Relaxed structures from a DFT study of N at the Σ7 (21-30)[0001] symmetric tilt grain boundary in hcp Ru

They can include metastable forms and reference structures, such as a clean host or a free molecule. Learned potentials proposed many of the starting structures, and made any amorphous part.

A periodic cell (NRu108), relaxed in r2SCAN with the first 16 atoms held:
109
Lattice="4.2623 7.1544 0 -4.2623 7.1544 0 0 0 24.4834" pbc="T T T"
Ru 1.066 2.713 0.559
Ru -1.065 4.311 0.594
Ru 1.066 9.867 0.559
Ru -1.065 11.465 0.594
Ru -3.196 7.284 0.99
Ru 1.066 7.285 0.99
Ru -1.065 8.839 1.774
Ru 3.197 8.84 1.774
Ru 1.066 2.329 22.514
Ru 1.066 9.484 22.514
Ru -1.065 6.449 23.426
Ru 3.197 6.448 23.426
Ru 1.066 4.989 23.677
Ru 1.066 12.144 23.677
Ru -1.065 8.812 23.876
Ru 3.197 8.812 23.876
Ru 1.065 4.818 2.063
Ru 1.065 11.972 2.065
Ru -1.068 6.304 2.334
Ru 3.197 6.304 2.334
Ru 1.065 2.244 3.124
Ru 1.064 9.399 3.125
Ru -1.067 3.791 3.295
Ru -1.067 10.945 3.294
Ru -3.199 6.857 3.824
Ru 1.064 6.856 3.821
Ru -1.067 8.374 4.283
Ru 3.194 8.375 4.281
Ru 1.064 4.306 4.761
Ru 1.063 11.46 4.763
Ru -1.069 5.846 5.026
Ru 3.195 5.846 5.024
Ru -3.2 8.897 5.727
Ru 1.062 8.897 5.729
Ru -1.068 3.279 5.977
Ru -1.069 10.433 5.974
Ru -3.201 6.362 6.51
Ru 1.06 6.362 6.505
Ru -1.07 7.881 6.904
Ru 3.192 7.883 6.908
Ru 1.06 3.816 7.433
Ru 1.06 10.967 7.436
Ru -1.07 5.343 7.67
Ru -1.07 12.5 7.669
Ru -3.201 8.407 8.369
Ru 1.061 8.411 8.365
Ru -1.071 2.786 8.653
Ru -1.069 9.938 8.653
Ru -3.19 5.873 9.112
Ru 1.051 5.867 9.105
Ru 3.19 7.378 9.536
Ru -1.074 7.391 9.554
Ru 1.052 3.301 10.116
Ru 1.068 10.44 10.125
Ru -1.072 11.974 10.24
Ru -1.078 4.83 10.272
Ru -3.24 7.955 11.111
Ru 1.092 7.949 11.175
Ru -1.069 2.274 11.393
Ru -1.091 9.455 11.359
Ru -3.227 5.482 11.633
Ru 1.095 5.466 11.61
Ru 1.065 2.903 12.836
Ru -1.08 4.492 12.833
Ru 1.075 10.077 12.833
Ru -1.057 11.633 12.809
Ru -1.501 7.12 12.859
N 0.432 7.072 12.867
Ru 3.327 7.055 13.164
Ru -3.226 5.46 14.037
Ru 1.141 5.479 14.04
Ru -1.061 2.362 14.32
Ru -1.078 9.512 14.317
Ru 1.102 8.02 14.524
Ru -3.208 8.023 14.603
Ru -1.059 4.898 15.399
Ru -1.057 12.032 15.415
Ru 1.068 3.361 15.567
Ru 1.076 10.499 15.56
Ru -1.059 7.453 16.125
Ru 3.2 7.455 16.078
Ru -3.186 5.943 16.544
Ru 1.067 5.933 16.549
Ru -1.058 2.857 17.025
Ru -1.057 9.999 17.027
Ru -3.193 8.464 17.299
Ru 1.078 8.466 17.3
Ru -1.06 5.425 17.997
Ru 3.202 5.429 17.994
Ru 1.071 3.896 18.239
Ru 1.07 11.046 18.237
Ru -1.061 7.955 18.76
Ru 3.2 7.954 18.769
Ru -3.195 6.438 19.176
Ru 1.072 6.436 19.18
Ru -1.061 3.362 19.696
Ru -1.062 10.517 19.696
Ru 1.069 1.827 19.92
Ru 1.068 8.98 19.916
Ru -1.063 5.908 20.652
Ru 3.2 5.908 20.653
Ru 1.069 4.382 20.928
Ru 1.069 11.536 20.926
Ru -1.061 8.47 21.353
Ru 3.198 8.472 21.353
Ru -3.195 6.956 21.802
Ru 1.067 6.955 21.803
Ru -1.064 3.899 22.405
Ru -1.064 11.052 22.405

A periodic cell (NRu108), relaxed in r2SCAN with the first 16 atoms held:
109
Lattice="4.2623 7.1544 0 -4.2623 7.1544 0 0 0 24.4834" pbc="T T T"
Ru 1.066 2.713 0.559
Ru -1.065 4.311 0.594
Ru 1.066 9.867 0.559
Ru -1.065 11.465 0.594
Ru -3.196 7.284 0.99
Ru 1.066 7.285 0.99
Ru -1.065 8.839 1.774
Ru 3.197 8.84 1.774
Ru 1.066 2.329 22.514
Ru 1.066 9.484 22.514
Ru -1.065 6.449 23.426
Ru 3.197 6.448 23.426
Ru 1.066 4.989 23.677
Ru 1.066 12.144 23.677
Ru -1.065 8.812 23.876
Ru 3.197 8.812 23.876
Ru 1.064 4.812 2.065
Ru 1.063 11.966 2.065
Ru -1.069 6.298 2.337
Ru 3.193 6.298 2.337
Ru 1.062 2.227 3.125
Ru 1.062 9.381 3.124
Ru -1.07 3.781 3.295
Ru -1.071 10.932 3.295
Ru -3.202 6.838 3.828
Ru 1.06 6.838 3.828
Ru -1.072 8.352 4.285
Ru 3.192 8.352 4.282
Ru 1.059 4.282 4.769
Ru 1.059 11.437 4.769
Ru -1.072 5.824 5.027
Ru 3.19 5.823 5.028
Ru -3.204 8.87 5.733
Ru 1.056 8.871 5.728
Ru -1.074 3.249 5.981
Ru -1.073 10.406 5.985
Ru -3.207 6.328 6.507
Ru 1.06 6.332 6.505
Ru -1.075 7.85 6.912
Ru 3.183 7.852 6.892
Ru 1.057 3.773 7.437
Ru 1.056 10.935 7.438
Ru -1.078 5.311 7.667
Ru -1.077 12.464 7.672
Ru -3.212 8.362 8.378
Ru 1.046 8.374 8.382
Ru -1.078 2.735 8.656
Ru -1.075 9.902 8.656
Ru -3.203 5.829 9.102
Ru 1.032 5.827 9.103
Ru -1.087 7.346 9.561
Ru 3.188 7.362 9.579
Ru 1.058 3.216 10.124
Ru 1.04 10.396 10.145
Ru -1.099 4.773 10.254
Ru -1.062 11.941 10.275
Ru 1.058 7.922 11.096
Ru -3.197 7.894 11.207
Ru -1.051 2.274 11.407
N 2.53 6.622 11.421
Ru -1.094 9.358 11.436
Ru 1.048 5.311 11.596
Ru -3.159 5.481 11.633
Ru 1.056 2.881 12.84
Ru -1.102 4.457 12.836
Ru 1.068 9.999 12.838
Ru -1.022 11.589 12.849
Ru -1.082 7.046 13.2
Ru 3.276 7.089 13.185
Ru -3.186 5.499 14.033
Ru 1.061 5.502 14.008
Ru -1.054 2.344 14.335
Ru -1.044 9.508 14.318
Ru -3.169 8.022 14.606
Ru 1.078 8.003 14.6
Ru -1.05 4.94 15.383
Ru -1.057 12.1 15.385
Ru 1.078 3.4 15.552
Ru 1.078 10.551 15.558
Ru -1.051 7.476 16.091
Ru 3.211 7.471 16.119
Ru -3.181 5.96 16.544
Ru 1.079 5.961 16.541
Ru -1.052 2.877 17.021
Ru -1.055 10.035 17.019
Ru -3.184 8.495 17.285
Ru 1.074 8.492 17.281
Ru -1.055 5.439 17.996
Ru 3.207 5.441 17.998
Ru 1.075 3.906 18.239
Ru 1.075 11.06 18.238
Ru -1.057 7.976 18.761
Ru 3.205 7.978 18.764
Ru -3.188 6.453 19.176
Ru 1.073 6.451 19.174
Ru -1.059 3.377 19.696
Ru -1.059 10.529 19.695
Ru 1.073 1.845 19.918
Ru 1.072 8.998 19.917
Ru -1.06 5.92 20.649
Ru 3.202 5.92 20.651
Ru 1.071 4.392 20.924
Ru 1.07 11.546 20.923
Ru -1.06 8.479 21.351
Ru 3.201 8.479 21.351
Ru -3.192 6.963 21.803
Ru 1.07 6.963 21.802
Ru -1.062 3.903 22.402
Ru -1.062 11.057 22.403

A periodic cell (NRu108), relaxed in r2SCAN with the first 16 atoms held:
109
Lattice="4.2623 7.1544 0 -4.2623 7.1544 0 0 0 24.4834" pbc="T T T"
Ru 1.066 2.713 0.559
Ru -1.065 4.311 0.594
Ru 1.066 9.867 0.559
Ru -1.065 11.465 0.594
Ru -3.196 7.284 0.99
Ru 1.066 7.285 0.99
Ru -1.065 8.839 1.774
Ru 3.197 8.84 1.774
Ru 1.066 2.329 22.514
Ru 1.066 9.484 22.514
Ru -1.065 6.449 23.426
Ru 3.197 6.448 23.426
Ru 1.066 4.989 23.677
Ru 1.066 12.144 23.677
Ru -1.065 8.812 23.876
Ru 3.197 8.812 23.876
Ru 1.069 4.819 2.064
Ru 1.069 11.974 2.063
Ru -1.062 6.307 2.333
Ru 3.201 6.306 2.335
Ru 1.07 2.248 3.125
Ru 1.07 9.402 3.125
Ru -1.06 3.794 3.296
Ru -1.06 10.948 3.295
Ru -3.189 6.86 3.824
Ru 1.072 6.86 3.825
Ru -1.058 8.379 4.283
Ru 3.204 8.379 4.284
Ru 1.074 4.312 4.766
Ru 1.074 11.466 4.766
Ru -1.056 5.853 5.026
Ru 3.206 5.852 5.027
Ru -3.186 8.905 5.729
Ru 1.075 8.903 5.729
Ru -1.055 3.283 5.974
Ru -1.055 10.438 5.98
Ru -3.188 6.37 6.508
Ru 1.079 6.368 6.51
Ru -1.053 7.894 6.914
Ru 3.209 7.893 6.901
Ru 1.08 3.818 7.433
Ru 1.077 10.972 7.434
Ru -1.052 5.347 7.664
Ru -1.051 12.504 7.668
Ru -3.183 8.425 8.386
Ru 1.082 8.424 8.388
Ru -1.049 2.805 8.658
Ru -1.05 9.952 8.658
Ru -3.184 5.879 9.107
Ru 1.091 5.88 9.106
Ru -1.047 7.385 9.535
Ru 3.217 7.398 9.568
Ru 1.091 3.315 10.129
Ru 1.074 10.47 10.126
Ru -1.043 4.858 10.255
Ru -1.052 12.021 10.277
Ru 1.074 7.92 11.118
Ru -3.145 7.952 11.111
Ru -1.047 2.276 11.343
Ru -1.041 9.396 11.412
Ru -3.185 5.485 11.62
Ru 1.07 5.5 11.634
Ru 3.334 7.066 12.552
Ru 1.057 2.888 12.83
Ru -1.095 4.459 12.787
Ru 1.071 10.008 12.83
Ru -1.04 11.586 12.804
Ru -1.094 7.033 13.158
Ru 1.026 5.407 14.047
Ru -3.174 5.477 14.011
Ru -1.058 2.353 14.284
N 2.582 6.673 14.314
Ru -1.098 9.49 14.307
Ru -3.207 7.997 14.524
Ru 1.061 7.996 14.581
Ru -1.099 4.863 15.39
Ru -1.078 12.041 15.389
Ru 1.041 10.49 15.543
Ru 1.044 3.328 15.56
Ru -1.088 7.446 16.053
Ru 3.185 7.454 16.119
Ru -3.195 5.926 16.538
Ru 1.02 5.914 16.563
Ru -1.082 2.823 17.023
Ru -1.081 9.994 17.021
Ru -3.21 8.446 17.284
Ru 1.038 8.457 17.293
Ru -1.083 5.415 17.998
Ru 3.187 5.411 17.998
Ru 1.055 3.877 18.237
Ru 1.055 11.034 18.233
Ru -1.079 7.945 18.766
Ru 3.183 7.949 18.776
Ru -3.205 6.425 19.178
Ru 1.056 6.427 19.179
Ru -1.075 3.352 19.69
Ru -1.075 10.509 19.69
Ru 1.057 1.819 19.917
Ru 1.054 8.975 19.918
Ru -1.072 5.902 20.647
Ru 3.19 5.903 20.648
Ru 1.06 4.376 20.923
Ru 1.058 11.53 20.922
Ru -1.071 8.464 21.351
Ru 3.191 8.465 21.354
Ru -3.202 6.95 21.801
Ru 1.059 6.951 21.804
Ru -1.069 3.898 22.405
Ru -1.069 11.052 22.407

A periodic cell (NRu108), relaxed in r2SCAN with the first 16 atoms held:
109
Lattice="4.2623 7.1544 0 -4.2623 7.1544 0 0 0 24.4834" pbc="T T T"
Ru 1.066 2.713 0.559
Ru -1.065 4.311 0.594
Ru 1.066 9.867 0.559
Ru -1.065 11.465 0.594
Ru -3.196 7.284 0.99
Ru 1.066 7.285 0.99
Ru -1.065 8.839 1.774
Ru 3.197 8.84 1.774
Ru 1.066 2.329 22.514
Ru 1.066 9.484 22.514
Ru -1.065 6.449 23.426
Ru 3.197 6.448 23.426
Ru 1.066 4.989 23.677
Ru 1.066 12.144 23.677
Ru -1.065 8.812 23.876
Ru 3.197 8.812 23.876
Ru 1.069 4.816 2.062
Ru 1.07 11.97 2.061
Ru -1.061 6.3 2.332
Ru 3.202 6.302 2.332
Ru 1.07 2.235 3.122
Ru 1.071 9.389 3.121
Ru -1.059 3.785 3.292
Ru -1.059 10.941 3.29
Ru -3.189 6.845 3.825
Ru 1.076 6.845 3.825
Ru -1.057 8.363 4.277
Ru 3.207 8.36 4.28
Ru 1.075 4.292 4.764
Ru 1.076 11.447 4.763
Ru -1.055 5.832 5.025
Ru 3.208 5.832 5.023
Ru -3.186 8.88 5.726
Ru 1.082 8.881 5.723
Ru -1.053 3.258 5.977
Ru -1.052 10.412 5.976
Ru -3.181 6.343 6.505
Ru 1.076 6.346 6.504
Ru -1.049 7.864 6.869
Ru 3.214 7.869 6.907
Ru 1.076 3.788 7.43
Ru 1.083 10.945 7.427
Ru -1.048 5.33 7.671
Ru -1.051 12.47 7.657
Ru -3.168 8.384 8.372
Ru 1.082 8.384 8.368
Ru -1.05 9.928 8.634
Ru -1.052 2.761 8.656
Ru -3.18 5.822 9.102
Ru 1.09 5.831 9.103
Ru 3.235 7.345 9.527
Ru -1.067 7.337 9.591
Ru 1.084 3.26 10.124
Ru 1.092 10.433 10.127
Ru -1.039 11.969 10.243
Ru -1.045 4.781 10.262
Ru 1.16 7.899 11.088
Ru -3.249 7.88 11.182
Ru -1.041 2.217 11.415
Ru -1.066 9.417 11.388
N -0.718 7.481 11.536
Ru 1.142 5.439 11.623
Ru -3.216 5.482 11.641
Ru -1.054 4.447 12.806
Ru -1.062 11.601 12.817
Ru 1.065 2.851 12.852
Ru 1.084 10.029 12.854
Ru 3.181 7.022 13.221
Ru -1.217 6.989 13.316
Ru -3.233 5.443 14.036
Ru 1.059 5.486 14.017
Ru -1.082 2.352 14.327
Ru -1.071 9.522 14.363
Ru -3.216 8.014 14.637
Ru 1.051 8.006 14.617
Ru -1.082 4.937 15.377
Ru -1.089 12.073 15.393
Ru 1.044 3.387 15.563
Ru 1.058 10.536 15.572
Ru -1.084 7.466 16.141
Ru 3.179 7.47 16.093
Ru -3.219 5.955 16.541
Ru 1.047 5.955 16.543
Ru -1.077 2.868 17.032
Ru -1.079 10.017 17.03
Ru -3.214 8.481 17.296
Ru 1.053 8.479 17.291
Ru -1.08 5.432 17.995
Ru 3.183 5.434 17.997
Ru 1.054 3.9 18.244
Ru 1.055 11.053 18.244
Ru -1.077 7.972 18.779
Ru 3.186 7.968 18.77
Ru -3.208 6.447 19.178
Ru 1.056 6.446 19.177
Ru -1.074 3.372 19.699
Ru -1.074 10.527 19.701
Ru 1.057 1.842 19.925
Ru 1.058 8.995 19.923
Ru -1.072 5.916 20.651
Ru 3.19 5.917 20.652
Ru 1.059 4.389 20.926
Ru 1.06 11.543 20.926
Ru -1.07 8.475 21.355
Ru 3.191 8.474 21.354
Ru -3.202 6.96 21.805
Ru 1.06 6.96 21.805
Ru -1.069 3.902 22.407
Ru -1.069 11.057 22.406

A periodic cell (NRu108), relaxed in r2SCAN with the first 16 atoms held:
109
Lattice="4.2623 7.1544 0 -4.2623 7.1544 0 0 0 24.4834" pbc="T T T"
Ru 1.066 2.713 0.559
Ru -1.065 4.311 0.594
Ru 1.066 9.867 0.559
Ru -1.065 11.465 0.594
Ru -3.196 7.284 0.99
Ru 1.066 7.285 0.99
Ru -1.065 8.839 1.774
Ru 3.197 8.84 1.774
Ru 1.066 2.329 22.514
Ru 1.066 9.484 22.514
Ru -1.065 6.449 23.426
Ru 3.197 6.448 23.426
Ru 1.066 4.989 23.677
Ru 1.066 12.144 23.677
Ru -1.065 8.812 23.876
Ru 3.197 8.812 23.876
Ru 1.065 4.818 2.057
Ru 1.065 11.973 2.057
Ru -1.067 6.304 2.326
Ru 3.195 6.304 2.325
Ru 1.064 2.244 3.118
Ru 1.064 9.398 3.117
Ru -1.068 3.792 3.287
Ru -1.067 10.946 3.288
Ru -3.2 6.855 3.815
Ru 1.063 6.855 3.816
Ru -1.067 8.372 4.27
Ru 3.193 8.373 4.271
Ru 1.062 4.309 4.751
Ru 1.064 11.463 4.753
Ru -1.069 5.847 5.016
Ru 3.194 5.846 5.014
Ru -3.201 8.896 5.709
Ru 1.061 8.895 5.714
Ru -1.068 3.273 5.959
Ru -1.07 10.432 5.95
Ru -3.202 6.362 6.495
Ru 1.061 6.359 6.497
Ru -1.071 7.884 6.883
Ru 3.192 7.884 6.892
Ru 1.058 3.804 7.413
Ru 1.061 10.956 7.415
Ru -1.066 12.49 7.649
Ru -1.077 5.336 7.651
Ru -3.204 8.417 8.361
Ru 1.064 8.419 8.356
Ru -1.077 2.787 8.641
Ru -1.069 9.948 8.635
Ru 1.056 5.842 9.085
Ru -3.205 5.875 9.097
Ru -1.05 7.356 9.468
Ru 3.152 7.365 9.498
Ru 1.035 3.325 10.08
Ru 1.081 10.458 10.102
Ru -1.081 11.976 10.249
Ru -1.069 4.848 10.265
Ru -3.215 7.86 11.008
Ru 1.089 7.851 11.117
Ru -1.038 9.446 11.231
Ru -1.092 2.201 11.375
Ru -3.205 5.494 11.636
Ru 1.067 5.518 11.644
N -2.02 8.327 12.526
Ru -1.093 4.433 12.806
Ru 1.07 9.98 12.834
Ru -1.03 11.607 12.805
Ru 1.103 2.828 12.853
Ru 3.187 6.989 13.29
Ru -1.071 6.94 13.46
Ru -3.211 5.428 14.033
Ru 1.114 5.403 14.029
Ru -1.069 2.345 14.337
Ru -1.028 9.509 14.423
Ru 1.093 7.983 14.646
Ru -3.227 7.991 14.703
Ru -1.058 4.905 15.386
Ru -1.052 12.047 15.404
Ru 1.06 3.365 15.59
Ru 1.078 10.509 15.582
Ru 3.201 7.448 16.123
Ru -1.05 7.439 16.151
Ru -3.188 5.938 16.547
Ru 1.078 5.934 16.542
Ru -1.062 2.845 17.047
Ru -1.059 9.999 17.038
Ru -3.189 8.457 17.31
Ru 1.079 8.458 17.311
Ru -1.058 5.418 18.001
Ru 3.202 5.421 18.004
Ru 1.071 3.882 18.254
Ru 1.071 11.035 18.254
Ru -1.059 7.957 18.795
Ru 3.203 7.955 18.785
Ru -3.19 6.435 19.185
Ru 1.072 6.434 19.184
Ru -1.061 3.361 19.708
Ru -1.061 10.516 19.712
Ru 1.07 1.83 19.934
Ru 1.07 8.985 19.931
Ru -1.062 5.907 20.654
Ru 3.201 5.908 20.656
Ru 1.069 4.383 20.931
Ru 1.07 11.537 20.931
Ru -1.061 8.465 21.363
Ru 3.201 8.466 21.361
Ru -3.193 6.954 21.81
Ru 1.069 6.953 21.808
Ru -1.062 3.898 22.41
Ru -1.062 11.053 22.411

A periodic cell (NRu108), relaxed in r2SCAN with the first 16 atoms held:
109
Lattice="4.2623 7.1544 0 -4.2623 7.1544 0 0 0 24.4834" pbc="T T T"
Ru 1.066 2.713 0.559
Ru -1.065 4.311 0.594
Ru 1.066 9.867 0.559
Ru -1.065 11.465 0.594
Ru -3.196 7.284 0.99
Ru 1.066 7.285 0.99
Ru -1.065 8.839 1.774
Ru 3.197 8.84 1.774
Ru 1.066 2.329 22.514
Ru 1.066 9.484 22.514
Ru -1.065 6.449 23.426
Ru 3.197 6.448 23.426
Ru 1.066 4.989 23.677
Ru 1.066 12.144 23.677
Ru -1.065 8.812 23.876
Ru 3.197 8.812 23.876
Ru 1.068 4.819 2.06
Ru 1.068 11.974 2.06
Ru -1.063 6.304 2.332
Ru 3.2 6.305 2.331
Ru 1.068 2.244 3.122
Ru 1.069 9.398 3.122
Ru -1.061 3.792 3.291
Ru -1.061 10.948 3.291
Ru -3.192 6.856 3.821
Ru 1.071 6.856 3.822
Ru -1.06 8.374 4.277
Ru 3.203 8.373 4.278
Ru 1.072 4.308 4.762
Ru 1.072 11.462 4.762
Ru -1.059 5.847 5.024
Ru 3.204 5.848 5.021
Ru -3.19 8.9 5.721
Ru 1.074 8.901 5.72
Ru -1.057 3.279 5.971
Ru -1.058 10.433 5.967
Ru -3.185 6.361 6.506
Ru 1.071 6.362 6.505
Ru -1.056 7.888 6.884
Ru 3.206 7.884 6.905
Ru 1.073 3.809 7.424
Ru 1.077 10.964 7.424
Ru -1.054 5.34 7.669
Ru -1.055 12.497 7.66
Ru -3.183 8.41 8.375
Ru 1.075 8.41 8.374
Ru -1.056 2.783 8.644
Ru -1.055 9.946 8.65
Ru -3.175 5.872 9.105
Ru 1.073 5.873 9.11
Ru -1.052 7.388 9.531
Ru 3.211 7.375 9.522
Ru 1.063 3.301 10.112
Ru 1.091 10.46 10.118
Ru -1.048 11.993 10.242
Ru -1.055 4.85 10.279
Ru -3.185 7.914 11.091
Ru 1.086 7.926 11.067
Ru -1.058 9.452 11.309
Ru -1.054 2.232 11.386
Ru 1.083 5.433 11.621
Ru -3.18 5.473 11.633
Ru -0.945 6.96 12.416
Ru 1.049 2.862 12.808
Ru -1.067 4.429 12.846
Ru 1.081 10.005 12.815
Ru -1.063 11.603 12.794
Ru 3.188 7.002 13.224
Ru 1.087 5.453 14.013
Ru 1.004 12.593 14.026
N -1.234 7.603 14.18
Ru -1.085 2.325 14.323
Ru -1.068 9.546 14.317
Ru 1.075 7.967 14.542
Ru -3.22 7.961 14.552
Ru -1.075 4.861 15.419
Ru -1.081 12.061 15.398
Ru 1.056 3.357 15.563
Ru 1.051 10.507 15.565
Ru -1.068 7.405 16.13
Ru 3.176 7.447 16.076
Ru -3.221 5.915 16.543
Ru 1.069 5.914 16.543
Ru -1.071 2.844 17.021
Ru -1.075 10.009 17.046
Ru -3.208 8.455 17.299
Ru 1.054 8.454 17.295
Ru -1.075 5.429 17.995
Ru 3.189 5.412 18.003
Ru 1.055 3.885 18.244
Ru 1.062 11.038 18.242
Ru -1.074 7.955 18.798
Ru 3.187 7.955 18.769
Ru -3.206 6.433 19.18
Ru 1.061 6.431 19.18
Ru -1.072 3.352 19.698
Ru -1.072 10.512 19.695
Ru 1.057 1.824 19.919
Ru 1.062 8.978 19.921
Ru -1.07 5.905 20.651
Ru 3.192 5.904 20.652
Ru 1.06 4.379 20.926
Ru 1.063 11.534 20.926
Ru -1.069 8.469 21.358
Ru 3.193 8.466 21.352
Ru -3.202 6.952 21.804
Ru 1.063 6.952 21.804
Ru -1.067 3.899 22.407
Ru -1.067 11.052 22.407

A periodic cell (NRu107), relaxed in r2SCAN with the first 16 atoms held:
108
Lattice="4.2623 7.1544 0 -4.2623 7.1544 0 0 0 24.4834" pbc="T T T"
Ru 1.066 2.713 0.559
Ru -1.065 4.311 0.594
Ru 1.066 9.867 0.559
Ru -1.065 11.465 0.594
Ru -3.196 7.284 0.99
Ru 1.066 7.285 0.99
Ru -1.065 8.839 1.774
Ru 3.197 8.84 1.774
Ru 1.066 2.329 22.514
Ru 1.066 9.484 22.514
Ru -1.065 6.449 23.426
Ru 3.197 6.448 23.426
Ru 1.066 4.989 23.677
Ru 1.066 12.144 23.677
Ru -1.065 8.812 23.876
Ru 3.197 8.812 23.876
Ru 1.065 4.807 2.083
Ru 1.065 11.962 2.08
Ru -1.066 6.297 2.358
Ru 3.193 6.297 2.359
Ru 1.064 2.225 3.141
Ru 1.063 9.378 3.141
Ru -1.069 3.774 3.314
Ru -1.068 10.928 3.315
Ru -3.2 6.835 3.854
Ru 1.061 6.834 3.86
Ru -1.068 8.349 4.303
Ru 3.192 8.348 4.299
Ru 1.062 4.276 4.798
Ru 1.06 11.433 4.792
Ru -1.064 5.822 5.062
Ru 3.188 5.821 5.06
Ru -3.202 8.864 5.759
Ru 1.059 8.855 5.765
Ru -1.072 3.241 6.007
Ru -1.073 10.396 6.011
Ru -3.2 6.326 6.538
Ru 1.061 6.322 6.584
Ru 3.19 7.85 6.949
Ru -1.078 7.847 6.958
Ru 1.06 3.758 7.481
Ru 1.057 10.925 7.468
Ru -1.071 5.296 7.694
Ru -1.08 12.451 7.707
Ru -3.195 8.39 8.448
Ru 1.05 8.366 8.44
Ru -1.081 2.75 8.693
Ru -1.067 9.912 8.703
Ru -3.212 5.805 9.118
Ru 1.031 5.811 9.198
Ru 3.193 7.329 9.545
Ru -1.058 7.316 9.619
Ru 1.067 3.212 10.178
Ru 1.048 10.379 10.175
Ru -1.074 4.779 10.316
Ru -1.11 12.012 10.333
Ru -3.198 7.871 11.229
Ru 1.148 7.66 11.287
Ru -1.067 2.172 11.418
Ru -1.031 9.278 11.471
Ru -3.164 5.507 11.614
N 2.066 6.015 12.003
Ru -1.092 4.445 12.749
Ru 1.056 2.859 12.821
Ru 1.082 10.013 12.844
Ru -1.001 11.588 12.776
Ru -1.121 7.047 13.204
Ru 3.206 7.071 13.269
Ru 1.068 5.494 13.742
Ru -3.167 5.478 14.007
Ru -1.053 2.35 14.308
Ru -1.05 9.524 14.294
Ru -3.159 8.032 14.568
Ru 1.058 8.025 14.583
Ru -1.031 4.951 15.312
Ru -1.058 12.097 15.332
Ru 1.076 3.419 15.484
Ru 1.074 10.552 15.533
Ru 3.205 7.474 16.048
Ru -1.056 7.476 16.062
Ru 1.077 5.959 16.42
Ru -3.183 5.96 16.504
Ru -1.048 2.886 16.988
Ru -1.065 10.038 16.992
Ru -3.189 8.499 17.249
Ru 1.074 8.486 17.25
Ru -1.048 5.447 17.941
Ru 3.197 5.446 17.949
Ru 1.073 3.911 18.204
Ru 1.076 11.066 18.21
Ru -1.058 7.982 18.736
Ru 3.204 7.981 18.739
Ru -3.191 6.455 19.144
Ru 1.072 6.457 19.13
Ru -1.06 3.38 19.67
Ru -1.06 10.535 19.669
Ru 1.072 1.852 19.895
Ru 1.071 9.001 19.897
Ru -1.058 5.922 20.616
Ru 3.2 5.922 20.618
Ru 1.07 4.391 20.9
Ru 1.07 11.547 20.904
Ru -1.062 8.484 21.335
Ru 3.201 8.485 21.333
Ru -3.193 6.961 21.782
Ru 1.069 6.962 21.777
Ru -1.063 3.908 22.393
Ru -1.063 11.062 22.393

A slab (NRu107, net moment 6 μB), relaxed in r2SCAN with the first 16 atoms held:
108
Lattice="4.2623 7.1544 0 -4.2623 7.1544 0 0 0 36.46" pbc="T T F"
Ru 1.067 2.347 16.278
Ru 1.067 9.502 16.278
Ru -1.064 6.462 17.182
Ru 3.198 6.462 17.182
Ru 1.067 4.999 17.436
Ru 1.067 12.153 17.436
Ru -1.064 8.826 17.639
Ru 3.198 8.826 17.639
Ru 1.067 2.718 18.807
Ru -1.064 4.32 18.838
Ru 1.067 9.873 18.807
Ru -1.064 11.473 18.838
Ru -3.195 7.293 19.244
Ru 1.067 7.293 19.244
Ru -1.064 8.841 20.022
Ru 3.198 8.842 20.022
Ru -1.064 4.443 6.503
Ru -1.064 11.597 6.503
Ru 1.067 2.882 6.756
Ru 1.067 10.037 6.756
Ru -1.064 6.93 7.322
Ru 3.198 6.93 7.322
Ru -3.195 5.443 7.58
Ru 1.067 5.443 7.581
Ru -1.064 2.341 8.142
Ru -1.064 9.495 8.142
Ru -3.195 8.003 8.432
Ru 1.067 8.003 8.432
Ru -1.064 4.934 9.027
Ru -1.064 12.088 9.027
Ru 1.067 3.41 9.303
Ru 1.067 10.565 9.303
Ru -1.064 7.469 9.898
Ru 3.198 7.469 9.898
Ru -3.195 5.951 10.221
Ru 1.067 5.951 10.221
Ru -1.064 2.875 10.798
Ru -1.064 10.03 10.798
Ru -3.195 8.494 11.065
Ru 1.067 8.494 11.066
Ru -1.064 5.438 11.723
Ru 3.198 5.438 11.723
Ru 1.067 3.908 11.99
Ru 1.067 11.062 11.99
Ru -1.064 7.978 12.538
Ru 3.198 7.979 12.538
Ru -3.195 6.455 12.91
Ru 1.067 6.455 12.91
Ru -1.064 3.386 13.449
Ru -1.064 10.541 13.449
Ru 1.067 1.853 13.683
Ru 1.067 9.008 13.683
Ru -1.064 5.929 14.39
Ru 3.198 5.928 14.39
Ru 1.067 4.403 14.683
Ru 1.067 11.557 14.683
Ru -1.064 8.488 15.116
Ru 3.198 8.488 15.116
Ru -3.195 6.971 15.552
Ru 1.067 6.971 15.552
Ru -1.064 3.916 16.167
Ru -1.064 11.07 16.167
Ru 1.067 4.815 20.319
Ru 1.067 11.97 20.316
Ru -1.064 6.303 20.602
Ru 3.198 6.303 20.6
Ru 1.067 2.237 21.375
Ru 1.067 9.391 21.373
Ru -1.064 3.785 21.544
Ru -1.065 10.94 21.545
Ru -3.196 6.846 22.098
Ru 1.068 6.844 22.101
Ru -1.062 8.361 22.529
Ru 3.198 8.361 22.532
Ru 1.066 4.295 23.025
Ru 1.07 11.447 23.025
Ru -1.059 5.834 23.309
Ru 3.196 5.833 23.311
Ru -3.196 8.876 23.973
Ru 1.066 8.88 23.969
Ru -1.063 3.267 24.225
Ru -1.067 10.42 24.227
Ru -3.189 6.337 24.781
Ru 1.074 6.33 24.815
Ru -1.069 7.859 25.136
Ru 3.195 7.856 25.152
Ru 1.066 3.791 25.709
Ru 1.066 10.94 25.69
Ru -1.068 5.316 25.973
Ru -1.049 12.458 25.958
Ru -3.188 8.412 26.61
Ru 1.054 8.405 26.61
Ru -1.065 2.759 26.897
Ru -1.063 9.948 26.904
Ru -3.19 5.827 27.446
Ru 1.062 5.831 27.476
Ru -1.086 7.342 27.77
Ru 3.214 7.377 27.784
Ru 1.063 3.28 28.332
Ru 1.078 10.395 28.365
Ru -1.113 4.776 28.611
Ru -1.041 11.906 28.704
N 2.134 6.297 29.185
Ru -3.159 7.733 29.22
Ru 1 7.88 29.157
Ru -1.086 9.409 29.442
Ru -0.973 2.289 29.453
Ru -3.109 5.471 29.962
